Relaxed surfaces of Tc3AlWMo2 (P42/mmc)

Miller indices refer to the conventional cell with roughly a = 4.9 Å, c = 34.4 Å. A slab's termination, or an adsorbate's site, needn't be the most stable one. Unless it was free, the lattice is the bulk crystal's, which may come from another functional.

A (001) slab (16 Al, 32 Mo, 48 Tc and 16 W atoms), relaxed in r2SCAN:
112
Lattice="6.9631 0 0 0 6.9631 0 0 0 49.1593" pbc="T T F"
Tc 0 0 7.677
Al 5.16 1.803 8.433
Al 1.803 5.16 8.433
Mo 2.595 0.835 8.764
Mo 0.835 2.595 8.764
Mo 6.128 4.369 8.764
Mo 4.369 6.128 8.764
Tc 3.482 3.482 9.577
Tc 0 0 9.861
W 4.369 0.866 11.09
Tc 1.766 1.766 11.092
W 6.097 2.595 11.09
W 0.866 4.369 11.09
Tc 5.197 5.197 11.092
W 2.595 6.097 11.09
Tc 3.482 3.482 12.234
Tc 0 0 12.393
Al 5.209 1.754 13.549
Al 1.754 5.209 13.549
Mo 2.62 0.857 13.572
Mo 0.857 2.62 13.572
Mo 6.106 4.343 13.572
Mo 4.343 6.106 13.572
Tc 0 0 14.743
Tc 3.482 3.482 14.671
Tc 4.381 0.9 15.975
Tc 1.75 1.75 15.979
Tc 6.063 2.583 15.975
Tc 0.9 4.381 15.975
Tc 5.213 5.213 15.979
Tc 2.583 6.063 15.975
Tc 3.482 3.482 17.216
Tc 0 0 17.257
Mo 2.621 0.857 18.381
Al 5.22 1.743 18.394
Mo 0.857 2.621 18.381
Mo 6.106 4.342 18.381
Al 1.743 5.22 18.394
Mo 4.342 6.106 18.381
Tc 0 0 19.63
Tc 3.482 3.482 19.608
W 4.354 0.876 20.857
Tc 1.741 1.741 20.867
W 6.087 2.609 20.857
W 0.876 4.354 20.857
Tc 5.222 5.222 20.867
W 2.609 6.087 20.857
Tc 0 0 22.152
Tc 3.482 3.482 22.152
Mo 2.622 0.858 23.324
Mo 0.858 2.622 23.324
Mo 6.105 4.341 23.324
Mo 4.341 6.105 23.324
Al 5.223 1.74 23.356
Al 1.74 5.223 23.356
Tc 0 0 24.584
Tc 3.482 3.482 24.575
Mo 4.34 0.859 25.835
Al 1.742 1.742 25.803
Mo 6.104 2.623 25.835
Mo 0.859 4.34 25.835
Al 5.222 5.222 25.803
Mo 2.623 6.104 25.835
Tc 0 0 27.007
Tc 3.482 3.482 27.007
W 2.606 0.872 28.302
Tc 5.223 1.741 28.292
W 0.872 2.606 28.302
W 6.091 4.357 28.302
Tc 1.741 5.223 28.292
W 4.357 6.091 28.302
Tc 3.482 3.482 29.529
Tc 0 0 29.551
Mo 4.339 0.86 30.778
Al 1.738 1.738 30.765
Mo 6.103 2.624 30.778
Mo 0.86 4.339 30.778
Al 5.225 5.225 30.765
Mo 2.624 6.103 30.778
Tc 0 0 31.943
Tc 3.482 3.482 31.902
Tc 2.582 0.899 33.185
Tc 5.231 1.732 33.18
Tc 0.899 2.582 33.185
Tc 6.064 4.381 33.185
Tc 1.732 5.231 33.18
Tc 4.381 6.064 33.185
Tc 3.482 3.482 34.416
Tc 0 0 34.489
Mo 4.339 0.861 35.588
Al 1.728 1.728 35.61
Mo 6.102 2.624 35.588
Mo 0.861 4.339 35.588
Al 5.235 5.235 35.61
Mo 2.624 6.102 35.588
Tc 3.482 3.482 36.766
Tc 0 0 36.925
W 2.615 0.887 38.07
Tc 5.248 1.715 38.067
W 0.887 2.615 38.07
W 6.076 4.348 38.07
Tc 1.715 5.248 38.067
W 4.348 6.076 38.07
Tc 3.482 3.482 39.298
Tc 0 0 39.582
Mo 4.316 0.887 40.395
Mo 6.076 2.647 40.395
Mo 0.887 4.316 40.395
Mo 2.647 6.076 40.395
Al 1.679 1.679 40.726
Al 5.284 5.284 40.726
Tc 3.482 3.482 41.482

A (001) slab (8 Al, 16 Mo, 24 Tc and 8 W atoms), relaxed in r2SCAN with the first 40 atoms held:
56
Lattice="4.9237 0 0 0 4.9237 0 0 0 47.9349" pbc="T T F"
Tc 0 0 12.331
Al 2.462 0 13.557
Mo 1.246 2.462 13.568
Mo 3.677 2.462 13.568
Tc 0 0 14.713
Tc 2.462 1.193 15.975
Tc 0 2.462 15.975
Tc 2.462 3.731 15.975
Tc 0 0 17.237
Al 2.462 0 18.393
Mo 1.246 2.462 18.382
Mo 3.677 2.462 18.382
Tc 0 0 19.619
W 2.462 1.226 20.857
Tc 0 2.462 20.871
W 2.462 3.698 20.857
Tc 0 0 22.154
Mo 1.248 2.462 23.325
Mo 3.676 2.462 23.325
Al 2.462 0 23.355
Tc 0 0 24.58
Mo 2.462 1.248 25.834
Al 0 2.462 25.804
Mo 2.462 3.676 25.834
Tc 0 0 27.006
Tc 2.462 0 28.288
W 1.226 2.462 28.303
W 3.698 2.462 28.303
Tc 0 0 29.541
Mo 2.462 1.246 30.777
Al 0 2.462 30.766
Mo 2.462 3.677 30.777
Tc 0 0 31.923
Tc 2.462 0 33.184
Tc 1.193 2.462 33.184
Tc 3.731 2.462 33.184
Tc 0 0 34.446
Mo 2.462 1.246 35.591
Al 0 2.462 35.602
Mo 2.462 3.677 35.591
Tc 0 0 7.604
Al 2.462 0 8.37
Mo 1.248 2.462 8.668
Mo 3.675 2.462 8.668
Tc 0 0 9.804
W 2.462 1.225 11.057
Tc 0 2.462 11.055
W 2.462 3.699 11.057
Tc 0 0 36.911
W 1.219 2.462 38.025
W 3.705 2.462 38.025
Tc 2.462 0 38.061
Tc 0 0 39.563
Mo 2.462 1.258 40.311
Mo 2.462 3.666 40.311
Al 0 2.462 40.603
